Relaxed structures from a DFT study of these cases:
- N in place of one Si atom in the top plane of the Si-terminated PtSi(011) surface; axes b < a < c
- N in place of one Si atom 1.9 Å below the Si-terminated PtSi(011) surface; axes b < a < c
- N in place of one Si atom 3.1 Å below the Si-terminated PtSi(011) surface; axes b < a < c
- N in place of one Si atom 5.1 Å below the Si-terminated PtSi(011) surface; axes b < a < c

They can include metastable forms, forms that only their symmetry keeps from distorting, and reference structures, such as a clean host or a free molecule. Many lattices were held, and may come from another functional. Learned potentials proposed many of the starting structures, and made any amorphous part.

A slab (1 N, 32 Pt and 31 Si atoms), relaxed in rev-vdW-DF2 with the first 20 atoms held:
64
Lattice="8.9815 0 0 -1.863 8.7861 0 0 0 24.9" pbc="T T F"
Si 0.197 2.176 5.5
Si 5.962 3.749 5.5
Si 3.756 6.569 5.5
Si 0.54 8.143 5.5
Pt 2.426 1.629 6.359
Pt 6.959 1.682 6.359
Pt 5.985 6.022 6.359
Pt 1.537 6.075 6.359
Pt -0.69 4.241 6.709
Pt 3.758 4.189 6.709
Pt -1.664 8.582 6.709
Pt 2.869 8.634 6.709
Si 4.755 2.121 7.567
Si 1.539 3.695 7.567
Si -0.667 6.514 7.567
Si 5.098 8.088 7.567
Si 1.659 0.991 8.597
Si 7.425 2.565 8.597
Si 5.218 5.384 8.597
Si 2.002 6.958 8.597
Pt 3.86 0.458 9.514
Pt 8.393 0.519 9.509
Pt 2.975 4.912 9.498
Pt 7.424 4.859 9.51
Pt 5.195 3.045 9.777
Pt 0.729 3.069 9.8
Pt -0.232 7.435 9.801
Pt 4.292 7.469 9.814
Si 6.156 0.955 10.635
Si 2.977 2.555 10.633
Si 0.742 5.346 10.607
Si 6.534 6.953 10.653
Si -0.14 1.423 11.737
Si 6.622 4.249 11.734
Si 3.431 5.831 11.722
Si 1.231 8.634 11.753
Pt -0.153 3.709 12.633
Pt 4.396 3.752 12.571
Pt -0.996 8.161 12.649
Pt 3.426 8.092 12.692
Pt 2.15 1.916 12.801
Pt 6.608 1.874 12.816
Pt 1.203 6.265 12.77
Pt 5.728 6.314 12.855
Si 4.375 1.449 13.735
Si 2.124 4.16 13.704
Si -1.003 5.872 13.743
Si 5.776 8.613 13.726
Si 7.981 3.091 14.892
Si 4.775 4.729 14.866
Si 2.578 7.468 14.937
Si 1.133 0.181 15.161
Pt 4.884 7.069 15.469
Pt 1.297 2.595 15.607
Pt 5.653 2.587 15.612
Pt 0.346 6.911 15.55
Pt 7.951 0.88 15.805
Pt 7.073 5.14 15.765
Pt 2.536 5.161 15.791
Pt 3.457 0.775 15.867
Si 0.286 4.727 16.706
Si 5.669 0.459 16.787
Si 3.475 3.13 16.77
N 5.032 8.165 17.274

A slab (1 N, 32 Pt and 31 Si atoms), relaxed in rev-vdW-DF2 with the first 20 atoms held:
64
Lattice="8.9815 0 0 -1.863 8.7861 0 0 0 24.9" pbc="T T F"
Si 0.197 2.176 5.5
Si 5.962 3.749 5.5
Si 3.756 6.569 5.5
Si 0.54 8.143 5.5
Pt 2.426 1.629 6.359
Pt 6.959 1.682 6.359
Pt 5.985 6.022 6.359
Pt 1.537 6.075 6.359
Pt -0.69 4.241 6.709
Pt 3.758 4.189 6.709
Pt -1.664 8.582 6.709
Pt 2.869 8.634 6.709
Si 4.755 2.121 7.567
Si 1.539 3.695 7.567
Si -0.667 6.514 7.567
Si 5.098 8.088 7.567
Si 1.659 0.991 8.597
Si 7.425 2.565 8.597
Si 5.218 5.384 8.597
Si 2.002 6.958 8.597
Pt 3.848 0.458 9.538
Pt 8.406 0.524 9.519
Pt 2.966 4.902 9.49
Pt 7.43 4.86 9.507
Pt 5.188 3.038 9.773
Pt 0.733 3.077 9.827
Pt -0.232 7.44 9.799
Pt 4.284 7.463 9.792
Si 6.168 0.956 10.609
Si 0.745 5.355 10.616
Si 6.537 6.964 10.633
Si 2.969 2.548 10.666
Si 6.637 4.247 11.721
Si 3.41 5.841 11.713
Si -0.13 1.402 11.764
Si 1.187 8.634 11.762
Pt 4.399 3.757 12.537
Pt 3.427 8.129 12.607
Pt -0.16 3.688 12.698
Pt -1.014 8.15 12.722
Pt 6.613 1.879 12.778
Pt 1.2 6.274 12.782
Pt 5.722 6.332 12.807
Pt 2.134 1.91 12.864
Si 4.394 1.469 13.72
Si 2.138 4.175 13.702
Si 5.72 8.597 13.745
Si -1.051 5.805 13.757
Si 4.819 4.761 14.814
Si 2.555 7.565 14.861
Si 7.971 3.166 14.961
Si 1.164 0.257 15.207
Pt 0.367 6.936 15.46
Pt 4.794 7.152 15.505
Pt 5.682 2.586 15.553
Pt 3.452 0.881 15.83
Pt 7.952 0.913 15.78
Pt 1.249 2.698 15.765
Pt 2.616 5.198 15.777
Pt 6.973 5.18 15.829
Si 5.759 0.322 16.681
Si 3.585 3.171 16.757
Si 0.47 4.794 16.811
N -0.709 5.944 17.29

A slab (1 N, 32 Pt and 31 Si atoms), relaxed in rev-vdW-DF2 with the first 20 atoms held:
64
Lattice="8.9815 0 0 -1.863 8.7861 0 0 0 24.9" pbc="T T F"
Si 0.197 2.176 5.5
Si 5.962 3.749 5.5
Si 3.756 6.569 5.5
Si 0.54 8.143 5.5
Pt 2.426 1.629 6.359
Pt 6.959 1.682 6.359
Pt 5.985 6.022 6.359
Pt 1.537 6.075 6.359
Pt -0.69 4.241 6.709
Pt 3.758 4.189 6.709
Pt -1.664 8.582 6.709
Pt 2.869 8.634 6.709
Si 4.755 2.121 7.567
Si 1.539 3.695 7.567
Si -0.667 6.514 7.567
Si 5.098 8.088 7.567
Si 1.659 0.991 8.597
Si 7.425 2.565 8.597
Si 5.218 5.384 8.597
Si 2.002 6.958 8.597
Pt 8.39 0.524 9.519
Pt 2.977 4.897 9.49
Pt 7.414 4.859 9.532
Pt 3.851 0.466 9.553
Pt -0.227 7.441 9.739
Pt 5.183 3.035 9.784
Pt 0.729 3.065 9.814
Pt 4.286 7.462 9.806
Si 6.163 0.963 10.636
Si 0.749 5.353 10.594
Si 2.97 2.562 10.681
Si 6.541 6.965 10.65
Si 6.59 4.238 11.739
Si 3.413 5.83 11.724
Si -0.166 1.407 11.779
Si 1.148 8.644 11.774
Pt -1.081 8.079 12.53
Pt -0.194 3.695 12.635
Pt 4.368 3.761 12.624
Pt 3.399 8.137 12.58
Pt 2.089 1.91 12.825
Pt 6.57 1.881 12.823
Pt 1.206 6.237 12.758
Pt 5.687 6.319 12.859
Si 2.112 4.164 13.749
Si -1.022 5.831 13.682
Si 5.752 8.615 13.717
Si 4.292 1.453 13.788
Si 2.65 7.601 14.841
Si 4.838 4.858 14.919
Si 7.911 3.254 14.954
Pt 0.443 6.941 15.345
Pt 5.607 2.664 15.549
Pt 1.189 2.773 15.592
Pt 4.829 7.211 15.676
Pt 7.883 0.961 15.762
Pt 2.639 5.257 15.813
Pt 7.071 5.448 15.847
Pt 3.354 0.848 15.963
Si -1.547 7.999 16.393
Si 5.69 0.418 16.723
Si 3.467 3.15 16.733
Si 0.342 4.826 16.687
N 0.061 8.43 16.838

A slab (1 N, 32 Pt and 31 Si atoms), relaxed in rev-vdW-DF2 with the first 20 atoms held:
64
Lattice="8.9815 0 0 -1.863 8.7861 0 0 0 24.9" pbc="T T F"
Si 0.197 2.176 5.5
Si 5.962 3.749 5.5
Si 3.756 6.569 5.5
Si 0.54 8.143 5.5
Pt 2.426 1.629 6.359
Pt 6.959 1.682 6.359
Pt 5.985 6.022 6.359
Pt 1.537 6.075 6.359
Pt -0.69 4.241 6.709
Pt 3.758 4.189 6.709
Pt -1.664 8.582 6.709
Pt 2.869 8.634 6.709
Si 4.755 2.121 7.567
Si 1.539 3.695 7.567
Si -0.667 6.514 7.567
Si 5.098 8.088 7.567
Si 1.659 0.991 8.597
Si 7.425 2.565 8.597
Si 5.218 5.384 8.597
Si 2.002 6.958 8.597
Pt 3.854 0.475 9.52
Pt 8.399 0.516 9.508
Pt 2.977 4.907 9.519
Pt 7.411 4.861 9.527
Pt 5.194 3.035 9.806
Pt 0.725 3.069 9.802
Pt -0.211 7.428 9.762
Pt 4.285 7.461 9.781
Si 6.169 0.942 10.63
Si 2.978 2.584 10.647
Si 0.752 5.353 10.635
Si 6.536 6.967 10.646
Si 6.546 4.246 11.74
Si -0.16 1.422 11.755
Si 3.388 5.793 11.765
Si 1.172 8.652 11.752
Pt -1.065 8.105 12.522
Pt -0.218 3.736 12.576
Pt 3.404 8.109 12.579
Pt 4.352 3.753 12.707
Pt 6.599 1.847 12.801
Pt 2.097 1.948 12.767
Pt 1.184 6.263 12.841
Pt 5.668 6.309 12.806
Si 4.319 1.42 13.707
Si -1.06 5.921 13.697
Si 5.806 8.594 13.74
Si 2.023 4.12 13.84
Si 2.472 7.554 14.815
Si 7.925 3.25 14.863
Si 4.665 4.767 15.052
Pt 5.67 2.644 15.449
Pt 0.195 7.129 15.486
Pt 4.732 7.202 15.463
Pt 6.969 5.299 15.719
Pt 3.48 0.816 15.813
Pt 7.957 0.987 15.764
Pt 1.098 2.863 15.818
Pt 2.484 5.327 15.81
Si 1.074 0.251 16.413
Si 5.777 0.43 16.558
Si 0.192 5.003 16.687
N 1.994 1.377 17.431
Si 3.078 2.743 17.512

A slab (1 N, 32 Pt and 31 Si atoms), relaxed in rev-vdW-DF2 with the first 20 atoms held:
64
Lattice="8.9815 0 0 -1.863 8.7861 0 0 0 24.9" pbc="T T F"
Si 0.197 2.176 5.5
Si 5.962 3.749 5.5
Si 3.756 6.569 5.5
Si 0.54 8.143 5.5
Pt 2.426 1.629 6.359
Pt 6.959 1.682 6.359
Pt 5.985 6.022 6.359
Pt 1.537 6.075 6.359
Pt -0.69 4.241 6.709
Pt 3.758 4.189 6.709
Pt -1.664 8.582 6.709
Pt 2.869 8.634 6.709
Si 4.755 2.121 7.567
Si 1.539 3.695 7.567
Si -0.667 6.514 7.567
Si 5.098 8.088 7.567
Si 1.659 0.991 8.597
Si 7.425 2.565 8.597
Si 5.218 5.384 8.597
Si 2.002 6.958 8.597
Pt 3.877 0.486 9.487
Pt 8.38 0.511 9.488
Pt 2.981 4.933 9.544
Pt 7.388 4.864 9.578
Pt -0.207 7.415 9.707
Pt 5.224 3.023 9.815
Pt 0.712 3.092 9.791
Pt 4.295 7.474 9.821
Si 2.979 2.6 10.615
Si 6.183 0.941 10.693
Si 0.696 5.348 10.725
Si 6.504 6.918 10.74
Si -0.172 1.52 11.684
Si 1.291 8.7 11.708
Si 3.356 5.842 11.791
Si 6.601 4.326 11.852
Pt -0.941 8.268 12.169
Pt 4.368 3.762 12.62
Pt -0.212 3.677 12.651
Pt 3.372 8.113 12.708
Pt 2.181 1.999 12.763
Pt 6.648 1.807 12.913
Pt 1.099 6.263 12.924
Pt 5.647 6.285 12.987
Si 4.319 1.457 13.754
Si 1.988 4.159 13.789
Si -1.085 6.692 14.097
Si 5.643 8.62 14.081
N -1.572 8.466 14.172
Si 7.855 3.199 14.927
Si 4.661 4.825 14.894
Si 2.362 7.537 14.978
Pt 5.506 2.685 15.538
Pt 6.953 5.279 15.722
Pt 4.623 7.177 15.657
Si 0.932 0.276 15.756
Pt 1.126 2.711 15.799
Pt 2.447 5.217 15.847
Pt 3.314 0.883 15.861
Pt 0.288 7.036 16.077
Pt 7.711 1.09 16.162
Si 0.116 4.748 16.749
Si 5.536 0.337 16.794
Si 3.433 3.187 16.762

A slab (1 N, 32 Pt and 31 Si atoms), relaxed in rev-vdW-DF2 with the first 20 atoms held:
64
Lattice="8.9815 0 0 -1.863 8.7861 0 0 0 24.9" pbc="T T F"
Si 0.197 2.176 5.5
Si 5.962 3.749 5.5
Si 3.756 6.569 5.5
Si 0.54 8.143 5.5
Pt 2.426 1.629 6.359
Pt 6.959 1.682 6.359
Pt 5.985 6.022 6.359
Pt 1.537 6.075 6.359
Pt -0.69 4.241 6.709
Pt 3.758 4.189 6.709
Pt -1.664 8.582 6.709
Pt 2.869 8.634 6.709
Si 4.755 2.121 7.567
Si 1.539 3.695 7.567
Si -0.667 6.514 7.567
Si 5.098 8.088 7.567
Si 1.659 0.991 8.597
Si 7.425 2.565 8.597
Si 5.218 5.384 8.597
Si 2.002 6.958 8.597
Pt 3.859 0.454 9.493
Pt 8.383 0.536 9.496
Pt 2.978 4.894 9.503
Pt 7.426 4.869 9.466
Pt 5.201 3.015 9.784
Pt 0.737 3.075 9.827
Pt -0.213 7.438 9.78
Pt 4.287 7.471 9.804
Si 0.767 5.351 10.61
Si 6.541 6.973 10.636
Si 6.098 0.937 10.723
Si 3.016 2.564 10.74
Si -0.268 1.424 11.723
Si 6.667 4.277 11.669
Si 3.451 5.851 11.726
Si 1.218 8.683 11.785
Pt 4.554 3.899 12.516
Pt -1.119 8.069 12.569
Pt 3.388 8.083 12.61
Pt 1.89 1.676 12.743
Pt -0.216 3.721 12.703
Pt 1.222 6.268 12.765
Pt 6.602 1.825 12.855
Pt 5.758 6.356 12.861
N 3.043 3.126 13.727
Si -0.99 5.903 13.759
Si 5.625 8.596 13.769
Si 1.715 4.223 13.996
Si 1.375 0.504 14.902
Si 5.009 4.887 14.921
Si 2.67 7.655 14.887
Si 8.069 3.23 15.012
Si 3.527 2.994 15.453
Pt 5.853 2.595 15.644
Pt 0.396 7.099 15.612
Pt 4.968 7.171 15.741
Pt 8.114 0.905 15.837
Pt 2.646 5.357 15.823
Pt 7.158 5.362 15.91
Pt 3.567 0.759 16.055
Pt 1.222 2.783 16.114
Si 5.844 0.398 16.681
Si 7.257 7.674 16.815
Si 0.419 4.923 16.879

A slab (1 N, 32 Pt and 31 Si atoms), relaxed in rev-vdW-DF2 with the first 20 atoms held:
64
Lattice="8.9815 0 0 -1.863 8.7861 0 0 0 24.9" pbc="T T F"
Si 0.197 2.176 5.5
Si 5.962 3.749 5.5
Si 3.756 6.569 5.5
Si 0.54 8.143 5.5
Pt 2.426 1.629 6.359
Pt 6.959 1.682 6.359
Pt 5.985 6.022 6.359
Pt 1.537 6.075 6.359
Pt -0.69 4.241 6.709
Pt 3.758 4.189 6.709
Pt -1.664 8.582 6.709
Pt 2.869 8.634 6.709
Si 4.755 2.121 7.567
Si 1.539 3.695 7.567
Si -0.667 6.514 7.567
Si 5.098 8.088 7.567
Si 1.659 0.991 8.597
Si 7.425 2.565 8.597
Si 5.218 5.384 8.597
Si 2.002 6.958 8.597
Pt 8.394 0.541 9.539
Pt 7.39 4.827 9.525
Pt 2.924 4.883 9.475
Pt 3.817 0.423 9.714
Pt 4.338 7.429 9.692
Pt 5.111 3.03 9.785
Pt 0.715 3.053 9.825
Pt -0.255 7.435 9.769
Si 6.189 1.038 10.601
Si 0.689 5.335 10.556
Si 6.522 6.939 10.655
Si 2.933 2.525 10.767
Si 6.456 4.272 11.739
Si 3.29 5.874 11.676
Si -0.234 1.545 11.767
Si 1.165 8.777 12.145
Pt 3.6 8.231 12.172
Pt 4.185 3.831 12.617
Pt -1.212 8.22 12.611
Pt -0.32 3.83 12.663
Pt 1.015 6.217 12.697
Pt 6.591 1.977 12.834
Pt 5.63 6.331 12.836
Pt 1.953 1.966 12.912
N 1.963 8.003 13.521
Si 1.99 4.245 13.746
Si 5.418 8.603 13.725
Si -1.117 5.98 13.834
Si 7.713 3.258 14.894
Si 4.545 4.856 14.871
Si 0.996 0.427 14.97
Si 2.204 7.709 15.206
Pt 5.45 2.724 15.57
Pt 1.019 2.809 15.617
Pt 4.559 7.185 15.657
Pt 7.7 0.952 15.765
Pt 2.283 5.365 15.832
Pt 6.764 5.356 15.834
Pt 3.157 1.019 15.948
Pt -0.02 7.099 15.933
Si 5.446 0.518 16.65
Si 3.312 3.295 16.691
Si 0.02 4.752 16.796
Si 6.737 7.68 16.834

A slab (1 N, 32 Pt and 31 Si atoms), relaxed in rev-vdW-DF2 with the first 20 atoms held:
64
Lattice="8.9815 0 0 -1.863 8.7861 0 0 0 24.9" pbc="T T F"
Si 0.197 2.176 5.5
Si 5.962 3.749 5.5
Si 3.756 6.569 5.5
Si 0.54 8.143 5.5
Pt 2.426 1.629 6.359
Pt 6.959 1.682 6.359
Pt 5.985 6.022 6.359
Pt 1.537 6.075 6.359
Pt -0.69 4.241 6.709
Pt 3.758 4.189 6.709
Pt -1.664 8.582 6.709
Pt 2.869 8.634 6.709
Si 4.755 2.121 7.567
Si 1.539 3.695 7.567
Si -0.667 6.514 7.567
Si 5.098 8.088 7.567
Si 1.659 0.991 8.597
Si 7.425 2.565 8.597
Si 5.218 5.384 8.597
Si 2.002 6.958 8.597
Pt 3.855 0.461 9.542
Pt 8.388 0.534 9.524
Pt 2.975 4.919 9.5
Pt 7.426 4.851 9.479
Pt 5.186 3.016 9.795
Pt 0.739 3.074 9.79
Pt -0.206 7.454 9.767
Pt 4.29 7.482 9.799
Si 0.75 5.364 10.591
Si 6.55 6.957 10.568
Si 6.091 0.921 10.731
Si 2.97 2.541 10.695
Si -0.167 1.506 11.728
Si 6.587 4.215 11.691
Si 3.424 5.908 11.72
Si 1.34 8.762 11.889
Pt -0.133 3.789 12.525
Pt 4.324 3.811 12.532
Pt -1.036 8.233 12.553
Pt 1.187 6.344 12.717
Pt 5.782 6.322 12.716
Pt 6.585 1.904 12.83
Pt 3.423 8.063 12.845
Pt 2.166 1.919 12.872
Si 2.135 4.24 13.622
Si -1.001 5.892 13.648
Si 5.684 8.648 13.651
Si 1.212 0.417 14.81
Si 7.943 3.216 14.77
Si 4.711 4.762 14.768
Pt 4.962 7.048 15.345
Si 2.622 7.663 15.308
Pt 5.683 2.715 15.535
Pt 1.193 2.794 15.486
Pt 0.245 7.055 15.5
Pt 3.318 1.044 15.682
Pt 7.022 5.243 15.719
Pt 2.464 5.295 15.733
Pt 7.988 0.912 15.758
Si 3.494 3.258 16.57
Si 7.045 7.564 16.603
Si 0.24 4.747 16.703
N 2.793 8.646 16.774
Si 5.987 0.881 17.005

A slab (1 N, 32 Pt and 31 Si atoms), relaxed in rev-vdW-DF2 with the first 20 atoms held:
64
Lattice="8.9815 0 0 -1.863 8.7861 0 0 0 24.9" pbc="T T F"
Si 0.197 2.176 5.5
Si 5.962 3.749 5.5
Si 3.756 6.569 5.5
Si 0.54 8.143 5.5
Pt 2.426 1.629 6.359
Pt 6.959 1.682 6.359
Pt 5.985 6.022 6.359
Pt 1.537 6.075 6.359
Pt -0.69 4.241 6.709
Pt 3.758 4.189 6.709
Pt -1.664 8.582 6.709
Pt 2.869 8.634 6.709
Si 4.755 2.121 7.567
Si 1.539 3.695 7.567
Si -0.667 6.514 7.567
Si 5.098 8.088 7.567
Si 1.659 0.991 8.597
Si 7.425 2.565 8.597
Si 5.218 5.384 8.597
Si 2.002 6.958 8.597
Pt 3.902 0.479 9.494
Pt 8.385 0.561 9.541
Pt 7.4 4.844 9.525
Pt 2.925 4.891 9.468
Pt 4.355 7.42 9.713
Pt -0.224 7.484 9.747
Pt 0.732 3.079 9.828
Pt 5.129 3.051 9.783
Si 6.14 0.974 10.579
Si 0.698 5.395 10.578
Si 2.937 2.379 10.697
Si 6.568 6.966 10.695
Si 6.482 4.258 11.717
Si 3.313 5.844 11.655
Si -0.259 1.521 11.766
Pt 3.523 8.129 12.191
Pt -0.31 3.796 12.637
Pt 4.219 3.826 12.594
Pt 1.12 6.506 12.593
Pt -1.188 8.296 12.648
Pt 6.419 1.916 12.81
Pt 2.008 2.058 12.862
Pt 5.674 6.274 12.883
Si 1.92 4.369 13.626
Si 5.494 8.58 13.643
Si -0.994 6.024 13.74
N 2.174 8.344 13.735
Si 4.079 1.334 13.78
Si 7.745 3.239 14.838
Si 1.063 0.438 14.918
Si 4.552 4.843 14.87
Si 2.303 7.693 15.344
Pt 5.435 2.652 15.468
Pt 1.037 2.788 15.595
Pt 7.728 0.935 15.716
Pt 6.81 5.324 15.727
Pt 4.646 7.163 15.652
Pt 2.294 5.334 15.759
Pt 0.028 7.084 15.881
Pt 3.168 1.008 16.115
Si 5.551 0.505 16.82
Si 3.297 3.319 16.766
Si 0.028 4.733 16.756
Si 6.798 7.658 16.751
